Relaxed surfaces of MoV4C4 (I4/m)

Miller indices refer to the conventional cell with roughly a = 6.6 Å, c = 4.1 Å. A slab's termination, or an adsorbate's site, needn't be the most stable one. Unless it was free, the lattice is the bulk crystal's, which may come from another functional.

A (001) slab (20 C, 5 Mo and 20 V atoms), relaxed in r2SCAN:
45
Lattice="6.6012 0 0 0 6.6012 0 0 0 22.8447" pbc="T T F"
C 2.021 0.725 7.191
C 5.876 2.021 7.191
C 0.725 4.581 7.191
C 4.581 5.876 7.191
Mo 0 0 7.376
V 4.035 1.181 7.417
V 1.181 2.566 7.417
V 5.42 4.035 7.417
V 2.566 5.42 7.417
Mo 3.301 3.301 9.317
V 2.043 0.718 9.376
C 3.973 1.281 9.359
V 5.883 2.043 9.376
C 1.281 2.628 9.359
C 5.32 3.973 9.359
V 0.718 4.558 9.376
C 2.628 5.32 9.359
V 4.558 5.883 9.376
Mo 0 0 11.422
C 2.014 0.685 11.422
V 4.036 1.211 11.422
C 5.916 2.014 11.422
V 1.211 2.565 11.422
V 5.39 4.036 11.422
C 0.685 4.587 11.422
V 2.565 5.39 11.422
C 4.587 5.916 11.422
V 2.043 0.718 13.469
C 3.973 1.281 13.485
V 5.883 2.043 13.469
C 1.281 2.628 13.485
Mo 3.301 3.301 13.528
C 5.32 3.973 13.485
V 0.718 4.558 13.469
C 2.628 5.32 13.485
V 4.558 5.883 13.469
V 4.035 1.181 15.428
V 1.181 2.566 15.428
V 5.42 4.035 15.428
V 2.566 5.42 15.428
Mo 0 0 15.469
C 2.021 0.725 15.654
C 5.876 2.021 15.654
C 0.725 4.581 15.654
C 4.581 5.876 15.654

A (130) slab (20 C, 5 Mo and 20 V atoms), relaxed in r2SCAN:
45
Lattice="4.1323 0 0 2.0662 10.4374 0 0 0 23.18" pbc="T T F"
C 2.066 2.109 7.328
C 2.066 6.271 7.32
C 2.066 10.429 7.294
C 4.132 4.164 7.417
V 4.132 6.091 7.54
Mo 2.066 8.36 7.527
V 2.066 0.189 7.55
V 4.132 2.117 7.597
V 2.066 4.125 7.588
V 2.066 6.277 9.417
Mo 2.066 2.12 9.505
C 2.066 4.208 9.537
C 4.132 6.249 9.476
C 2.066 8.355 9.487
V 2.066 10.368 9.46
C 4.132 10.422 9.469
V 4.132 4.268 9.6
V 4.132 8.31 9.583
V 2.066 0.057 11.424
C 4.132 0.007 11.536
C 2.066 2.081 11.644
V 2.066 4.057 11.601
C 4.132 4.148 11.62
Mo 4.132 6.262 11.59
C 4.132 8.377 11.56
V 2.066 8.468 11.579
V 4.132 2.031 11.756
V 4.132 4.214 13.597
C 2.066 8.317 13.643
V 4.132 8.257 13.58
C 4.132 2.103 13.711
V 2.066 2.157 13.72
C 2.066 4.17 13.693
C 4.132 6.276 13.704
Mo 2.066 10.405 13.675
V 2.066 6.248 13.763
V 4.132 1.899 15.63
V 4.132 6.434 15.64
V 2.066 8.399 15.592
V 4.132 10.408 15.583
Mo 2.066 4.165 15.653
C 4.132 8.361 15.763
C 2.066 2.096 15.886
C 2.066 6.254 15.86
C 2.066 10.415 15.852
